Relaxed structures: F-43m GaAs(110) on I-43d Sc4C3(110)

3 cells of GaAs(110) on 2 of Sc4C3(110), with [1-1-2] along [001]; the film is strained by +4.0% and +4.0% in the plane and −1.7% along its normal. The learned potential PET-MAD placed the film on the substrate, for up to three pairs of terminations. DFT then relaxed up to 6 Å on each side of the interface, with the rest of the substrate held and the rest of the film rigid, and the same atoms of each slab alone.

The interface (36 As, 54 C, 36 Ga and 72 Sc atoms), relaxed in r2SCAN+rVV10:
198
Lattice="4.1534 5.8738 0 -8.3068 5.8738 0 0 0 60.48" pbc="T T F"
Sc 1.478 2.599 7.372
Sc -0.599 8.473 7.372
Sc -4.032 6.428 7.667
Sc 2.198 6.428 7.667
C -0.371 1.999 8.1
C -2.448 7.873 8.1
C -5.685 7.377 8.771
C 0.545 7.377 8.771
C -3.569 4.795 9.185
C 2.661 4.795 9.185
Sc -7.935 6.173 9.427
Sc -1.705 6.173 9.427
Sc -1.645 2.975 9.664
Sc -3.722 8.849 9.664
Sc 1.463 3.024 10.072
Sc -0.614 8.898 10.072
Sc -4.977 6.101 10.47
Sc 1.253 6.101 10.47
C -0.537 4.737 10.691
C -2.614 10.611 10.691
C -0.528 1.443 11.212
C -2.604 7.316 11.212
C -3.681 2.607 11.929
C -5.758 8.481 11.929
Sc -2.845 4.689 11.966
Sc -4.922 10.563 11.966
Sc 0.209 3.796 12.527
Sc -7.071 6.737 12.485
Sc -0.841 6.737 12.485
Sc -1.867 9.669 12.527
Sc -1.868 1.763 12.99
Sc -3.945 7.637 12.99
C -4.673 5.507 13.115
C 1.558 5.507 13.115
C -1.557 4.405 13.751
C -3.634 10.279 13.751
C 0.519 1.836 14.387
C -1.557 7.709 14.387
Sc -3.945 3.232 14.512
Sc 2.285 3.232 14.512
Sc -5.817 5.874 15.022
Sc -2.702 5.874 15.022
Sc 0.413 5.874 15.022
Sc 3.528 5.874 15.022
Sc -0.83 3.232 15.533
Sc -2.906 9.106 15.533
C -2.596 1.836 15.658
C -4.673 7.709 15.658
C -4.673 4.405 16.294
C 1.558 4.405 16.294
C -7.788 5.507 16.93
C -1.558 5.507 16.93
Sc 1.247 1.763 17.055
Sc -0.83 7.637 17.055
Sc -2.906 3.816 17.566
Sc -3.945 6.753 17.566
Sc 2.285 6.753 17.566
Sc -4.983 9.689 17.566
Sc -6.022 4.7 18.076
Sc 0.208 4.7 18.076
C -0.519 2.57 18.202
C -2.596 8.444 18.202
C -5.711 7.342 18.838
C 0.519 7.342 18.838
C -3.634 4.772 19.473
C 2.596 4.772 19.473
Sc 0.209 0.295 19.598
Sc -1.868 6.169 19.598
Sc -1.664 2.937 20.109
Sc 1.451 2.937 20.109
Sc -3.741 8.811 20.109
Sc -0.625 8.811 20.109
Sc -4.983 6.169 20.62
Sc 1.247 6.169 20.62
C -6.749 4.772 20.745
C -0.519 4.772 20.745
C -0.519 1.468 21.381
C -2.596 7.342 21.381
C -3.634 2.57 22.017
C -5.711 8.444 22.017
Sc -2.906 4.7 22.142
Sc 3.324 4.7 22.142
Sc 0.208 3.816 22.653
Sc -7.06 6.753 22.653
Sc -0.83 6.753 22.653
Sc -1.868 9.689 22.653
Sc -1.868 1.763 23.163
Sc -3.945 7.637 23.163
C -4.673 5.507 23.288
C 1.558 5.507 23.288
C -1.557 4.405 23.924
C -3.634 10.279 23.924
C 0.519 1.836 24.56
C -1.557 7.709 24.56
Sc -3.933 3.223 24.674
Sc -6.02 9.095 24.721
Sc 3.514 5.855 25.145
Sc 0.417 5.841 25.197
Sc -5.799 5.865 25.178
Sc -2.74 5.885 25.209
Sc -0.878 3.23 25.726
Sc -2.946 9.106 25.732
C -4.691 7.703 25.919
C 1.531 7.687 25.91
C -4.614 4.418 26.41
C 1.555 4.412 26.488
C -1.568 5.514 27.042
C -3.68 11.368 26.976
Sc -7.056 7.61 27.139
Sc -0.783 7.632 27.116
Sc -2.963 3.893 27.785
Sc 2.459 6.654 27.76
Sc -4.957 9.608 27.863
Sc -3.776 6.83 27.979
Sc -6.047 4.837 28.089
Sc 0.167 4.799 28.213
C -2.434 8.582 28.189
C -0.521 2.667 28.29
C -5.749 7.445 28.917
C 0.741 7.397 29.202
C 2.167 4.555 29.574
C -4.338 4.777 29.624
Ga -1.724 2.479 29.881
Sc 1.066 2.688 30
Sc -1.069 8.557 29.973
Sc -5.503 6.328 30.701
Sc 1.273 6.019 30.873
Ga -4.785 9.856 30.999
Ga -3.228 5.167 31.204
As -1.01 4.42 31.259
As 0.029 0.443 31.366
As -3.208 7.929 31.494
As 1.964 3.265 33.233
As -5.014 5.021 33.275
As 0.425 7.128 33.282
Ga -7.078 6.702 33.449
Ga -1.706 8.469 33.412
Ga -0.082 4.675 33.563
As -0.226 0.249 35.333
Ga -2.314 1.704 35.261
As -1.643 4.121 35.343
Ga -3.677 5.605 35.286
Ga -5.022 9.555 35.288
As -3.04 8.039 35.384
As 1.856 3.17 37.271
Ga -0.19 4.648 37.272
As -5.066 5.128 37.271
Ga -7.112 6.606 37.272
As 0.472 7.085 37.271
Ga -1.574 8.564 37.272
As -0.221 0.233 39.234
Ga -2.267 1.711 39.234
As -1.605 4.149 39.234
Ga -3.651 5.627 39.234
As -2.99 8.064 39.234
Ga -5.035 9.543 39.234
As 1.856 3.17 41.197
Ga -0.19 4.648 41.197
As -5.066 5.128 41.197
Ga -7.112 6.606 41.197
As 0.472 7.085 41.197
Ga -1.574 8.564 41.197
As -0.221 0.233 43.159
Ga -2.267 1.711 43.16
As -1.605 4.149 43.159
Ga -3.651 5.627 43.16
As -2.99 8.064 43.159
Ga -5.035 9.543 43.16
As 1.856 3.17 45.122
Ga -0.19 4.648 45.123
As -5.066 5.128 45.122
Ga -7.112 6.606 45.123
As 0.472 7.085 45.122
Ga -1.574 8.564 45.123
As -0.221 0.233 47.085
Ga -2.267 1.711 47.085
As -1.605 4.149 47.085
Ga -3.651 5.627 47.085
As -2.99 8.064 47.085
Ga -5.035 9.543 47.085
Ga -0.182 4.654 49.039
Ga -7.105 6.612 49.039
Ga -1.567 8.57 49.039
As 1.876 3.18 49.058
As -5.047 5.138 49.058
As 0.491 7.096 49.058
As -0.24 0.234 51.014
As -1.624 4.15 51.014
As -3.009 8.066 51.014
Ga -2.279 1.716 51.082
Ga -3.664 5.632 51.082
Ga -5.048 9.548 51.082
Ga 0.189 4.794 52.515
Ga -6.734 6.752 52.515
Ga -1.196 8.71 52.515
As 1.989 3.229 53.159
As -4.933 5.187 53.159
As 0.605 7.145 53.159

The strained slab of F-43m GaAs(110) alone (36 As and 36 Ga atoms), relaxed in r2SCAN+rVV10:
72
Lattice="4.1534 5.8738 0 -8.3068 5.8738 0 0 0 35.84" pbc="T T F"
As -0.128 0.298 6.958
As -1.512 4.214 6.958
As -2.897 8.13 6.958
Ga -1.915 1.868 7.609
Ga -3.3 5.784 7.609
Ga -4.684 9.7 7.609
Ga -0.237 4.665 9.025
Ga -7.159 6.623 9.025
Ga -1.621 8.581 9.025
As 1.798 3.183 9.089
As -5.125 5.141 9.089
As 0.413 7.098 9.089
As -0.235 0.267 11.038
As -1.619 4.183 11.038
As -3.004 8.099 11.038
Ga -2.293 1.74 11.059
Ga -3.677 5.656 11.059
Ga -5.061 9.572 11.059
As 1.823 3.198 13.012
Ga -0.223 4.676 13.012
As -5.099 5.156 13.012
Ga -7.145 6.634 13.012
As 0.439 7.114 13.012
Ga -1.607 8.592 13.012
As -0.254 0.261 14.975
Ga -2.299 1.74 14.975
As -1.638 4.177 14.975
Ga -3.684 5.655 14.975
As -3.023 8.092 14.975
Ga -5.068 9.571 14.975
As 1.823 3.198 16.937
Ga -0.223 4.676 16.938
As -5.099 5.156 16.937
Ga -7.145 6.634 16.938
As 0.439 7.114 16.937
Ga -1.607 8.592 16.938
As -0.254 0.261 18.9
Ga -2.299 1.74 18.901
As -1.638 4.177 18.9
Ga -3.684 5.655 18.901
As -3.023 8.092 18.9
Ga -5.068 9.571 18.901
As 1.823 3.198 20.863
Ga -0.223 4.676 20.863
As -5.099 5.156 20.863
Ga -7.145 6.634 20.863
As 0.439 7.114 20.863
Ga -1.607 8.592 20.863
As -0.254 0.261 22.826
Ga -2.299 1.74 22.826
As -1.638 4.177 22.826
Ga -3.684 5.655 22.826
As -3.023 8.092 22.826
Ga -5.068 9.571 22.826
As 1.843 3.208 24.799
Ga -0.215 4.682 24.78
As -5.079 5.166 24.799
Ga -7.138 6.64 24.78
As 0.459 7.124 24.799
Ga -1.6 8.598 24.78
As -0.273 0.263 26.755
Ga -2.312 1.744 26.822
As -1.657 4.178 26.755
Ga -3.696 5.66 26.822
As -3.042 8.094 26.755
Ga -5.081 9.576 26.822
Ga 0.156 4.822 28.256
Ga -6.767 6.78 28.256
Ga -1.229 8.738 28.256
As 1.956 3.257 28.9
As -4.966 5.215 28.9
As 0.572 7.173 28.9

The interface (36 As, 54 C, 36 Ga and 72 Sc atoms), relaxed in r2SCAN+rVV10:
198
Lattice="4.1534 5.8738 0 -8.3068 5.8738 0 0 0 60.48" pbc="T T F"
Sc -2.844 3.033 7.618
Sc -4.921 8.907 7.618
Sc -5.584 5.035 7.978
Sc 0.646 5.035 7.978
C -0.816 3.442 8.1
C -2.892 9.315 8.1
C -5.887 7.149 8.757
C 0.343 7.149 8.757
C -3.681 4.554 9.153
C 2.549 4.554 9.153
Sc -8.104 6.019 9.396
Sc -1.874 6.019 9.396
Sc 1.414 2.843 9.985
Sc -0.663 8.717 9.985
Sc -1.598 3.063 10.085
Sc -3.675 8.937 10.085
Sc -4.972 6.176 10.538
Sc 1.259 6.176 10.538
C -6.831 4.885 10.866
C -0.601 4.885 10.866
C -0.565 1.365 11.181
C -2.642 7.239 11.181
C -5.715 8.434 11.922
C 0.515 8.434 11.922
Sc -2.888 4.703 12.089
Sc -4.965 10.576 12.089
Sc -7.077 6.736 12.531
Sc -0.847 6.736 12.531
Sc 0.237 3.838 12.601
Sc -1.839 9.712 12.601
Sc -1.868 1.763 13.073
Sc -3.945 7.637 13.073
C -4.673 5.507 13.198
C 1.558 5.507 13.198
C -1.557 4.405 13.834
C -3.634 10.279 13.834
C 0.519 1.836 14.469
C -1.557 7.709 14.469
Sc -3.945 3.232 14.595
Sc 2.285 3.232 14.595
Sc -5.817 5.874 15.105
Sc -2.702 5.874 15.105
Sc 0.413 5.874 15.105
Sc 3.528 5.874 15.105
Sc -0.83 3.232 15.616
Sc -2.906 9.106 15.616
C -2.596 1.836 15.741
C -4.673 7.709 15.741
C -4.673 4.405 16.377
C 1.558 4.405 16.377
C -7.788 5.507 17.013
C -1.558 5.507 17.013
Sc 1.247 1.763 17.138
Sc -0.83 7.637 17.138
Sc -2.906 3.816 17.649
Sc -3.945 6.753 17.649
Sc 2.285 6.753 17.649
Sc -4.983 9.689 17.649
Sc -6.022 4.7 18.159
Sc 0.208 4.7 18.159
C -0.519 2.57 18.285
C -2.596 8.444 18.285
C -5.711 7.342 18.92
C 0.519 7.342 18.92
C -3.634 4.772 19.556
C 2.596 4.772 19.556
Sc 0.209 0.295 19.681
Sc -1.868 6.169 19.681
Sc -1.664 2.937 20.192
Sc 1.451 2.937 20.192
Sc -3.741 8.811 20.192
Sc -0.625 8.811 20.192
Sc -4.983 6.169 20.703
Sc 1.247 6.169 20.703
C -6.749 4.772 20.828
C -0.519 4.772 20.828
C -0.519 1.468 21.464
C -2.596 7.342 21.464
C -3.634 2.57 22.1
C -5.711 8.444 22.1
Sc -2.906 4.7 22.225
Sc 3.324 4.7 22.225
Sc 0.208 3.816 22.736
Sc -7.06 6.753 22.736
Sc -0.83 6.753 22.736
Sc -1.868 9.689 22.736
Sc -1.868 1.763 23.246
Sc -3.945 7.637 23.246
C -4.673 5.507 23.371
C 1.558 5.507 23.371
C -1.557 4.405 24.007
C -3.634 10.279 24.007
C 0.519 1.836 24.643
C -1.557 7.709 24.643
Sc -3.925 3.238 24.73
Sc -5.997 9.117 24.747
Sc -5.785 5.809 25.294
Sc 0.419 5.844 25.268
Sc -2.674 5.889 25.331
Sc 3.553 5.872 25.284
Sc -0.881 3.182 25.772
C 1.519 7.68 25.841
Sc -2.949 9.11 25.784
C -4.676 7.681 25.875
C 1.695 4.469 26.548
C -4.585 4.341 26.566
C -7.545 5.485 27.03
Sc -6.996 7.67 27.143
C -1.433 5.586 27.248
Sc -0.76 7.778 27.23
Sc 2.173 6.794 27.784
Sc -2.798 3.913 27.942
Sc -4.063 6.929 27.876
C -0.525 2.524 28.018
Sc -4.881 9.932 27.966
Sc 0.308 4.527 28.263
Sc -5.939 4.631 28.31
C -2.686 8.515 28.431
C 0.458 7.694 29.137
C -5.744 7.962 29.312
C -3.802 5.245 29.473
C 2.534 5.332 29.599
Sc -1.69 6.412 29.592
Sc 0.102 1.506 29.853
Ga -5.054 6.387 30.479
Sc -3.488 8.842 30.477
Ga 2.046 3.65 30.606
Ga 1.257 6.506 30.564
Sc -3.811 3.458 30.792
As -0.504 4.099 30.97
As -7.025 5.401 31.258
As -1.515 7.773 31.762
As 1.922 7.108 32.967
As -5.19 9.062 32.998
As -3.735 5.008 33.137
Ga -1.594 3.718 33.194
Ga -4.376 11.424 33.201
Ga -3.196 7.421 33.366
Ga 0.446 6.569 34.991
Ga 1.795 2.617 35.05
As -0.178 4.129 35.114
Ga -5.097 4.528 35.083
As -7.113 6.055 35.118
As -1.639 8.01 35.165
Ga -1.659 3.597 37.04
As -3.705 5.076 37.039
Ga 3.879 5.555 37.04
As 1.833 7.034 37.039
Ga -3.044 7.513 37.04
As -5.09 8.992 37.039
Ga 1.802 2.618 39.003
As -0.244 4.097 39.002
Ga -5.12 4.576 39.003
As -7.166 6.055 39.002
Ga 0.417 6.534 39.003
As -1.628 8.013 39.002
Ga -1.659 3.597 40.965
As -3.705 5.076 40.965
Ga 3.879 5.555 40.965
As 1.833 7.034 40.965
Ga -3.044 7.513 40.965
As -5.09 8.992 40.965
Ga 1.802 2.618 42.928
As -0.244 4.097 42.928
Ga -5.12 4.576 42.928
As -7.166 6.055 42.928
Ga 0.417 6.534 42.928
As -1.628 8.013 42.928
Ga -1.659 3.597 44.891
As -3.705 5.076 44.891
Ga 3.879 5.555 44.891
As 1.833 7.034 44.891
Ga -3.044 7.513 44.891
As -5.09 8.992 44.891
Ga 1.802 2.618 46.854
As -0.244 4.097 46.853
Ga -5.12 4.576 46.854
As -7.166 6.055 46.853
Ga 0.417 6.534 46.854
As -1.628 8.013 46.853
Ga -1.667 3.591 48.807
As -3.725 5.066 48.826
Ga 3.871 5.549 48.807
As 1.813 7.024 48.826
Ga -3.051 7.507 48.807
As -5.109 8.982 48.826
Ga 1.814 2.614 50.85
As -0.225 4.095 50.783
Ga -5.108 4.572 50.85
As -7.147 6.053 50.783
Ga 0.43 6.53 50.85
As -1.609 8.011 50.783
Ga -2.038 3.451 52.283
Ga 3.5 5.409 52.283
Ga -3.422 7.367 52.283
As -3.838 5.016 52.928
As 1.7 6.974 52.928
As -5.223 8.932 52.928
